Relaxed structures from a DFT study of SiH(NMe2)3 adsorbed on Si0.5Ge0.5(100)-(2×1), with one H on each dimer atom

They can include metastable forms and reference structures, such as a clean host or a free molecule. Learned potentials proposed many of the starting structures, and made any amorphous part.

A slab (C6Ge28H43N3Si29), relaxed in r2SCAN+rVV10 with the first 32 atoms held:
109
Lattice="11.0667 0 0 0 11.0667 0 0 0 32" pbc="T T F"
H 3.598 0.842 5.015
H 9.121 0.841 5.006
H 4.704 1.916 5.021
H 10.257 1.954 5.036
H 0.807 3.582 5.037
H 6.372 3.599 5.017
H 1.93 4.685 5.029
H 7.483 4.721 5.046
H 9.133 6.326 5.044
H 3.584 6.371 5
H 4.724 7.489 5.036
H 10.237 7.505 5.044
H 0.831 9.102 5.049
H 6.342 9.119 5.042
H 1.928 10.234 5.017
H 7.467 10.225 5.018
Ge 2.767 0 5.959
Ge 8.3 0 5.959
Si 0 2.767 5.959
Ge 5.533 2.767 5.959
Ge 2.767 5.533 5.959
Si 8.3 5.533 5.959
Si 0 8.3 5.959
Si 5.533 8.3 5.959
Si 1.383 1.383 7.343
Ge 6.917 1.383 7.343
Si 4.15 4.15 7.343
Ge 9.683 4.15 7.343
Si 1.383 6.917 7.343
Si 6.917 6.917 7.343
Ge 4.15 9.683 7.343
Ge 9.683 9.683 7.343
Si 2.725 2.808 8.675
Si 0.053 5.513 8.702
Ge 5.532 5.534 8.721
Ge 2.753 8.276 8.741
Si 8.259 8.304 8.688
Si 5.549 11.049 8.714
Ge 11.063 0.045 8.761
Ge 8.33 2.741 8.786
Ge 4.12 1.388 9.986
Ge 9.67 6.901 9.984
Si 1.37 4.131 10.138
Si 6.931 4.163 10.06
Si 1.394 9.698 10.054
Si 9.714 1.4 10.228
Ge 4.159 6.917 10.223
Ge 6.905 9.669 10.168
Si 8.284 5.544 11.348
Si 2.768 11.055 11.347
Ge 5.531 2.781 11.372
Ge 11.054 8.324 11.367
Si 0.037 2.768 11.575
Ge 2.729 5.492 11.629
Si 5.535 8.306 11.634
Ge 8.338 11.062 11.634
Si 1.459 1.288 12.808
Ge 9.632 4.239 12.847
Si 6.989 6.838 12.826
Si 4.081 9.777 12.83
Ge 6.829 1.441 12.934
Ge 1.283 6.988 12.944
Si 9.778 9.612 12.91
Ge 4.227 4.078 12.969
Si 4.995 0.454 14.107
Ge 3.253 2.165 14.142
Si 6.081 5.085 14.112
Si 10.505 6.057 14.136
Ge 8.784 7.789 14.111
Ge 2.264 8.891 14.122
Si 0.506 10.602 14.064
Ge 7.782 3.325 14.159
H 2.399 5.304 15.382
H 5.347 0.027 15.494
H 5.773 5.535 15.498
H 10.811 5.66 15.541
H 8.351 8.154 15.541
H 0.168 11.02 15.459
H 2.804 2.469 15.575
H 8.206 2.977 15.596
H 2.671 8.585 15.573
H 3.714 6.168 16.204
C 2.765 5.655 16.363
H 5.146 3.165 16.596
H 1.145 3.569 16.711
H 2.037 6.391 16.729
N 2.918 4.567 17.3
H 7.357 5.892 17.486
H 4.427 1.088 17.602
C 1.657 3.93 17.616
H 7.18 4.135 17.605
Si 4.451 3.896 17.699
H 0.978 4.637 18.112
C 6.899 5.081 18.071
N 5.459 5.217 18.11
H 5.37 7.323 18.068
H 1.814 3.08 18.279
C 4.108 1.299 18.624
H 3.062 0.968 18.725
H 3.931 6.51 18.715
C 5.019 6.474 18.673
N 4.272 2.705 18.918
H 7.339 5.106 19.078
H 4.713 0.685 19.302
H 5.407 6.617 19.692
C 3.912 3.066 20.271
H 4.104 4.127 20.442
H 2.849 2.876 20.49
H 4.503 2.494 20.997

A slab (C6Ge28H43N3Si29), relaxed in r2SCAN+rVV10 with the first 32 atoms held:
109
Lattice="11.0667 0 0 0 11.0667 0 0 0 32" pbc="T T F"
H 3.598 0.842 5.015
H 9.121 0.841 5.006
H 4.704 1.916 5.021
H 10.257 1.954 5.036
H 0.807 3.582 5.037
H 6.372 3.599 5.017
H 1.93 4.685 5.029
H 7.483 4.721 5.046
H 9.133 6.326 5.044
H 3.584 6.371 5
H 4.724 7.489 5.036
H 10.237 7.505 5.044
H 0.831 9.102 5.049
H 6.342 9.119 5.042
H 1.928 10.234 5.017
H 7.467 10.225 5.018
Ge 2.767 0 5.959
Ge 8.3 0 5.959
Si 0 2.767 5.959
Ge 5.533 2.767 5.959
Ge 2.767 5.533 5.959
Si 8.3 5.533 5.959
Si 0 8.3 5.959
Si 5.533 8.3 5.959
Si 1.383 1.383 7.343
Ge 6.917 1.383 7.343
Si 4.15 4.15 7.343
Ge 9.683 4.15 7.343
Si 1.383 6.917 7.343
Si 6.917 6.917 7.343
Ge 4.15 9.683 7.343
Ge 9.683 9.683 7.343
Si 2.725 2.808 8.675
Si 0.052 5.514 8.702
Ge 5.532 5.534 8.722
Ge 2.753 8.275 8.741
Si 8.259 8.304 8.689
Si 5.549 11.048 8.714
Ge 11.063 0.045 8.761
Ge 8.33 2.741 8.786
Ge 4.119 1.387 9.985
Ge 9.669 6.901 9.986
Si 1.37 4.133 10.137
Si 6.931 4.163 10.06
Si 1.394 9.697 10.053
Si 9.712 1.399 10.227
Ge 4.16 6.918 10.224
Ge 6.904 9.667 10.169
Si 2.768 11.053 11.345
Ge 5.532 2.78 11.37
Si 8.282 5.544 11.35
Ge 11.055 8.323 11.369
Si 0.035 2.768 11.571
Ge 2.731 5.494 11.628
Si 5.534 8.306 11.639
Ge 8.336 11.061 11.636
Si 1.457 1.288 12.8
Ge 9.632 4.238 12.845
Si 6.989 6.836 12.834
Si 4.08 9.779 12.834
Ge 6.825 1.438 12.936
Ge 1.287 6.99 12.945
Si 9.777 9.611 12.912
Ge 4.226 4.075 12.964
Si 4.989 0.458 14.112
Ge 3.245 2.167 14.137
Si 6.077 5.078 14.114
Si 10.512 6.051 14.134
Ge 8.79 7.785 14.116
Ge 2.259 8.898 14.126
Si 0.503 10.608 14.062
Ge 7.782 3.323 14.158
H 3.181 5.99 15.4
H 5.34 0.033 15.499
H 5.766 5.512 15.504
H 10.822 5.645 15.537
H 8.36 8.149 15.546
H 0.164 11.03 15.455
H 2.783 2.489 15.564
H 8.207 2.978 15.596
H 2.659 8.595 15.58
H 2.266 4.63 16.081
C 2.762 5.569 16.329
H 5.169 3.15 16.609
H 1.997 6.275 16.681
H 4.859 7.133 16.889
N 3.781 5.364 17.333
H 2.446 0.891 17.426
H 4.189 1.086 17.666
Si 4.407 3.808 17.715
H 7.208 3.866 17.717
C 4.411 6.601 17.742
H 0.968 2.902 17.823
C 3.209 1.368 18.058
N 3.061 2.808 18.059
H 3.677 7.279 18.198
C 1.759 3.25 18.504
H 1.723 4.338 18.545
H 5.198 6.406 18.471
C 6.962 4.101 18.755
N 5.548 3.91 18.988
H 7.283 5.136 18.951
H 3.115 0.949 19.069
H 7.558 3.445 19.401
H 1.524 2.861 19.504
C 5.139 4.169 20.351
H 4.073 3.962 20.469
H 5.318 5.212 20.653
H 5.687 3.526 21.051

A slab (C6Ge28H43N3Si29), relaxed in r2SCAN+rVV10 with the first 32 atoms held:
109
Lattice="11.0667 0 0 0 11.0667 0 0 0 32" pbc="T T F"
H 3.598 0.842 5.015
H 9.121 0.841 5.006
H 4.704 1.916 5.021
H 10.257 1.954 5.036
H 0.807 3.582 5.037
H 6.372 3.599 5.017
H 1.93 4.685 5.029
H 7.483 4.721 5.046
H 9.133 6.326 5.044
H 3.584 6.371 5
H 4.724 7.489 5.036
H 10.237 7.505 5.044
H 0.831 9.102 5.049
H 6.342 9.119 5.042
H 1.928 10.234 5.017
H 7.467 10.225 5.018
Ge 2.767 0 5.959
Ge 8.3 0 5.959
Si 0 2.767 5.959
Ge 5.533 2.767 5.959
Ge 2.767 5.533 5.959
Si 8.3 5.533 5.959
Si 0 8.3 5.959
Si 5.533 8.3 5.959
Si 1.383 1.383 7.343
Ge 6.917 1.383 7.343
Si 4.15 4.15 7.343
Ge 9.683 4.15 7.343
Si 1.383 6.917 7.343
Si 6.917 6.917 7.343
Ge 4.15 9.683 7.343
Ge 9.683 9.683 7.343
Si 2.726 2.807 8.675
Si 0.05 5.514 8.703
Ge 5.533 5.532 8.721
Ge 2.752 8.278 8.741
Si 8.259 8.305 8.689
Si 5.552 11.047 8.714
Ge 11.063 0.045 8.761
Ge 8.333 2.737 8.786
Ge 4.122 1.385 9.984
Ge 9.667 6.903 9.986
Si 1.366 4.128 10.134
Si 6.933 4.158 10.057
Si 1.394 9.701 10.057
Si 9.713 1.395 10.232
Ge 4.161 6.92 10.219
Ge 6.91 9.671 10.172
Si 8.28 5.539 11.347
Si 2.772 11.057 11.349
Ge 5.538 2.773 11.371
Ge 11.049 8.33 11.369
Si 0.035 2.763 11.577
Ge 2.727 5.493 11.613
Si 5.538 8.309 11.633
Ge 8.343 11.059 11.651
Si 1.458 1.284 12.811
Ge 9.632 4.239 12.845
Si 6.99 6.838 12.823
Si 4.082 9.775 12.832
Ge 4.222 4.078 12.945
Ge 1.285 6.986 12.927
Si 9.78 9.605 12.933
Ge 6.83 1.441 12.952
Si 4.984 0.458 14.113
Ge 3.25 2.18 14.14
Si 6.059 5.092 14.102
Si 10.523 6.047 14.131
Ge 8.789 7.766 14.115
Ge 2.271 8.874 14.12
Si 0.523 10.592 14.073
Ge 7.772 3.346 14.162
H 8.712 0.445 15.429
H 5.309 0.036 15.507
H 5.72 5.513 15.495
H 10.867 5.635 15.524
H 8.332 8.103 15.54
H 0.214 11.026 15.464
H 2.818 2.517 15.578
H 8.183 3.044 15.613
H 2.685 8.529 15.561
H 7.793 10.171 16.143
C 8.308 0.038 16.372
H 10.74 8.683 16.608
H 7.563 0.758 16.735
H 10.426 1.586 16.873
H 8.02 6.43 17.379
N 9.348 10.893 17.353
H 9.762 6.617 17.628
C 10 1.06 17.74
Si 9.981 9.336 17.718
H 1.719 9.36 17.713
H 6.541 8.434 17.852
C 8.782 6.891 18.023
N 8.637 8.331 18.059
H 9.285 1.745 18.216
H 10.805 0.861 18.447
C 7.342 8.765 18.53
H 7.307 9.852 18.597
C 1.478 9.602 18.75
H 1.816 10.632 18.943
H 8.685 6.449 19.024
N 0.062 9.435 18.986
H 2.064 8.938 19.398
H 7.118 8.353 19.524
C 10.725 9.706 20.348
H 9.656 9.518 20.468
H 10.922 10.747 20.645
H 0.196 9.057 21.05
